Relaxed structures: Im-3m Mo(110) on Pbam Bi2Al4O9(010)

6 cells of Mo(110) on 1 of Bi2Al4O9(010), with [1-1-1] along [001]; the film is strained by +4.1% and −0.2% in the plane and −1.5% along its normal. The learned potential PET-MAD placed the film on the substrate, for up to three pairs of terminations. DFT then relaxed up to 6 Å on each side of the interface, with the rest of the substrate held and the rest of the film rigid, and the same atoms of each slab alone.

The interface (Al20Bi10Mo36O45), relaxed in r2SCAN+rVV10:
111
Lattice="5.6766 0 0 0 7.6954 0 0 0 48" pbc="T T F"
Bi 5.572 1.95 7.292
O 1.671 2.85 7.539
O 4.438 3.17 8.466
Al 2.818 2.617 8.824
O 0.07 0.734 9.049
O 2.887 0.828 9.112
Al 1.49 7.62 9.978
Al 4.265 7.638 9.986
O 2.351 3.442 10.294
O 2.864 6.432 10.355
O 0.027 6.534 10.439
Bi 0.128 2.687 11.181
Al 2.767 4.877 11.195
O 1.446 0.922 11.532
O 4.269 0.934 11.524
O 4.231 4.781 12.222
O 1.386 4.856 12.313
Al 2.868 1.151 12.607
Bi 5.615 6.415 12.581
O 2.83 2.782 13.234
O 0 2.746 13.368
O 2.838 0 13.922
Al 1.477 3.848 13.922
Al 4.199 3.848 13.922
O 0 4.949 14.477
O 2.838 4.905 14.628
Al 2.838 6.551 15.236
Bi 0 1.285 15.26
O 1.421 2.874 15.592
O 4.256 2.874 15.592
O 1.421 6.722 16.303
O 4.256 6.722 16.303
Bi 0 5.132 16.636
Al 2.838 2.703 16.66
O 2.838 1.058 17.267
O 0 1.102 17.419
Al 1.477 0 17.973
Al 4.199 0 17.973
O 2.838 3.848 17.973
O 0 6.594 18.528
O 2.838 6.638 18.679
Bi 0 2.563 19.311
Al 2.838 4.992 19.287
O 1.421 0.974 19.643
O 4.256 0.974 19.643
O 1.421 4.821 20.354
O 4.256 4.821 20.354
Al 2.838 1.145 20.711
Bi 0 6.411 20.687
O 2.838 2.79 21.318
O 0 2.746 21.47
O 2.838 0 22.024
Al 1.477 3.848 22.024
Al 4.199 3.848 22.024
O 5.676 4.943 22.598
O 2.838 4.888 22.708
Al 2.837 6.519 23.292
Bi 5.673 1.317 23.364
O 1.434 2.864 23.709
O 4.243 2.87 23.707
O 1.439 6.695 24.366
O 4.231 6.696 24.373
Al 2.841 2.75 24.813
Bi 5.666 5.098 24.811
O 2.842 1.126 25.522
O 5.666 1.095 25.523
Al 1.433 7.623 25.948
O 2.841 4.073 25.967
Al 4.251 7.628 25.962
O 0.009 6.631 26.616
O 2.84 6.805 26.839
Al 2.783 5.136 27.314
Bi 0.484 2.342 27.78
O 1.467 5.043 28.629
O 4.028 4.996 28.633
Mo 5.594 4.194 29.903
Mo 1.037 6.709 29.899
Mo 1.974 1.509 29.984
Mo 2.79 4.032 29.987
Mo 3.851 6.73 29.988
Mo 4.693 1.473 30.053
Mo 0.016 0.25 32.112
Mo 2.837 0.238 32.133
Mo 0.932 2.806 32.119
Mo 3.778 2.805 32.14
Mo 1.873 5.373 32.05
Mo 4.737 5.389 32.069
Mo 1.875 1.52 34.31
Mo 4.717 1.513 34.301
Mo 0 4.083 34.294
Mo 2.84 4.083 34.292
Mo 3.757 6.65 34.293
Mo 0.935 6.654 34.304
Mo 2.825 0.237 36.483
Mo 5.663 0.237 36.483
Mo 0.933 2.802 36.483
Mo 3.771 2.802 36.483
Mo 1.879 5.367 36.483
Mo 4.717 5.367 36.483
Mo 1.883 1.519 38.692
Mo 4.721 1.519 38.692
Mo 2.829 4.084 38.692
Mo 5.667 4.084 38.692
Mo 0.937 6.649 38.692
Mo 3.775 6.649 38.692
Mo 2.829 0.237 40.754
Mo 5.667 0.237 40.754
Mo 0.937 2.802 40.754
Mo 3.775 2.802 40.754
Mo 1.883 5.367 40.754
Mo 4.721 5.367 40.754

The strained slab of Im-3m Mo(110) alone (Mo36), relaxed in r2SCAN+rVV10:
36
Lattice="5.6766 0 0 0 7.6954 0 0 0 24" pbc="T T F"
Mo 1.865 1.48 6.637
Mo 4.704 1.481 6.637
Mo 2.811 4.046 6.637
Mo 5.65 4.046 6.637
Mo 0.919 6.611 6.637
Mo 3.757 6.611 6.637
Mo 2.811 0.198 8.684
Mo 5.649 0.198 8.684
Mo 0.919 2.763 8.684
Mo 3.757 2.763 8.684
Mo 1.865 5.329 8.684
Mo 4.703 5.329 8.684
Mo 1.865 1.481 10.894
Mo 4.703 1.481 10.894
Mo 2.811 4.046 10.894
Mo 5.649 4.046 10.894
Mo 0.919 6.612 10.894
Mo 3.757 6.612 10.894
Mo 2.809 0.199 13.081
Mo 5.647 0.199 13.081
Mo 0.917 2.764 13.081
Mo 3.755 2.764 13.081
Mo 1.863 5.329 13.081
Mo 4.701 5.329 13.081
Mo 1.867 1.481 15.29
Mo 4.706 1.481 15.29
Mo 2.813 4.046 15.29
Mo 5.652 4.046 15.29
Mo 0.921 6.611 15.29
Mo 3.759 6.611 15.29
Mo 2.813 0.199 17.353
Mo 5.652 0.199 17.353
Mo 0.921 2.764 17.353
Mo 3.76 2.764 17.353
Mo 1.867 5.329 17.353
Mo 4.706 5.329 17.353
